Relaxed crystal structures

Al2RuO6 (P-31m), relaxed in r2SCAN:
{"group": "P-31m", "cell": {"a": 4.774, "c": 4.183}, "sites": [["Ru", "1a", 0, 0, 0], ["Al", "2d", "1/3", "2/3", 0.5], ["O", "6k", 0.3322, 0, 0.2605]]}

Al2Mo3O12 (R-3c), no spin, relaxed in r2SCAN:
{"group": "R-3c", "cell": {"a": 9.019, "c": 23.256}, "sites": [["Al", "12c", 0, 0, 0.142], ["Mo", "18e", 0.281, 0, 0.25], ["O", "36f", 0.1475, -0.0402, 0.1899], ["O", "36f", 0.1844, 0.1517, 0.0961]]}

Al2MoO6 (P42/mnm), no spin, relaxed in r2SCAN:
{"group": "P4_2/mnm", "cell": {"a": 4.487, "c": 8.571}, "sites": [["Al", "4e", 0, 0, 0.336], ["Mo", "2a", 0, 0, 0], ["O", "4f", 0.305, 0.305, 0], ["O", "8j", 0.3019, 0.3019, 0.3339]]}

Al2RuO6 (Pbcn), relaxed in r2SCAN:
{"group": "Pbcn", "cell": {"a": 4.302, "b": 16.057, "c": 4.846}, "sites": [["Al", "4c", 0, 0.0504, 0.25], ["Ru", "4c", 0, 0.3813, 0.25], ["Al", "4c", 0, 0.7176, 0.25], ["O", "8d", 0.266, 0.1269, 0.4138], ["O", "8d", 0.2703, 0.4602, 0.4118], ["O", "8d", 0.2658, 0.7936, 0.4233]]}

Al2RuO6 (P321), relaxed in r2SCAN:
{"group": "P321", "cell": {"a": 4.777, "c": 34.456}, "sites": [["Al", "2c", 0, 0, 0.0384], ["Al", "2d", "1/3", "2/3", 0.0243], ["Al", "2d", "1/3", "2/3", 0.1013], ["Al", "2d", "2/3", "1/3", 0.0871], ["Al", "2d", "2/3", "1/3", 0.1643], ["Al", "2c", 0, 0, 0.1491], ["Al", "2c", 0, 0, 0.2242], ["Al", "2d", "1/3", "2/3", 0.2159], ["Ru", "2d", "2/3", "1/3", 0.2807], ["Ru", "2d", "1/3", "2/3", 0.3423], ["Ru", "2c", 0, 0, 0.4049], ["Ru", "2d", "2/3", "1/3", 0.468], ["O", "3e", 0.3062, 0, 0], ["O", "6g", 0.6395, 0.9727, 0.0628], ["O", "6g", 0.3608, 0.028, 0.1254], ["O", "6g", 0.689, -0.0057, 0.1881], ["O", "6g", 0.3395, -0.0025, 0.2487], ["O", "6g", 0.6464, 0.004, 0.3121], ["O", "6g", 0.3107, -0.0226, 0.3744], ["O", "6g", 0.6913, 0.0252, 0.4372], ["O", "3f", 0.3623, 0, 0.5]]}

Al2RuO6 (P-421m), relaxed in r2SCAN:
{"group": "P-42_1m", "cell": {"a": 4.451, "c": 8.677}, "sites": [["Ru", "2c", 0, 0.5, 0.0908], ["Al", "2c", 0, 0.5, 0.4279], ["Al", "2c", 0, 0.5, 0.7388], ["O", "4e", 0.3071, 0.8071, 0.0861], ["O", "4e", 0.2989, 0.7989, 0.4142], ["O", "4e", 0.3016, 0.8016, 0.75]]}

Al2RuO6 (P321), relaxed in r2SCAN:
{"group": "P321", "cell": {"a": 8.237, "c": 4.284}, "sites": [["Ru", "1a", 0, 0, 0], ["Ru", "2d", "1/3", "2/3", 0.4991], ["Al", "3e", 0.3535, 0, 0], ["Al", "3f", 0.6909, 0, 0.5], ["O", "6g", 0.1017, 0.2257, 0.7609], ["O", "6g", 0.4311, 0.5391, 0.7402], ["O", "6g", 0.2237, 0.7806, 0.259]]}

Al2RuO6 (Pnma), relaxed in r2SCAN:
{"group": "Pbnm", "cell": {"a": 4.646, "b": 9.24, "c": 8.664}, "sites": [["Ru", "4c", -0.038, 0.867, 0.25], ["Al", "8d", -0.0373, 0.8602, 0.5822], ["O", "4c", 0.8404, 0.2304, 0.25], ["O", "8d", 0.831, 0.2256, 0.5817], ["O", "4c", 0.1959, 0.0366, 0.25], ["O", "8d", 0.2073, 0.0318, 0.5817]]}

Al2RuO6 (Pbcn), relaxed in r2SCAN:
{"group": "Pbcn", "cell": {"a": 4.33, "b": 16.058, "c": 9.687}, "sites": [["Ru", "4a", 0, 0, 0], ["Al", "8d", 0.002, 0.3334, 0.0009], ["Al", "4c", 0, 0.1, 0.25], ["Al", "4c", 0, 0.4317, 0.25], ["Ru", "4c", 0, 0.7628, 0.25], ["O", "8d", 0.2213, 0.0902, 0.0815], ["O", "8d", 0.2151, 0.4229, 0.0826], ["O", "8d", 0.2271, 0.7546, 0.0809], ["O", "8d", 0.2266, 0.0073, 0.3308], ["O", "8d", 0.2286, 0.3407, 0.3295], ["O", "8d", 0.2312, 0.6739, 0.3359]]}

Al2MoO6 (P-31m), no spin, relaxed in r2SCAN:
{"group": "P-31m", "cell": {"a": 4.758, "c": 4.261}, "sites": [["Mo", "1a", 0, 0, 0], ["Al", "2d", "1/3", "2/3", 0.5], ["O", "6k", 0.3308, 0, 0.2597]]}

Al2RuO6 (P42/mnm), relaxed in r2SCAN+U:
{"group": "P4_2/mnm", "cell": {"a": 4.439, "c": 8.648}, "sites": [["Al", "4e", 0, 0, 0.3348], ["Ru", "2a", 0, 0, 0], ["O", "4f", 0.3057, 0.3057, 0], ["O", "8j", 0.3018, 0.3018, 0.331]]}
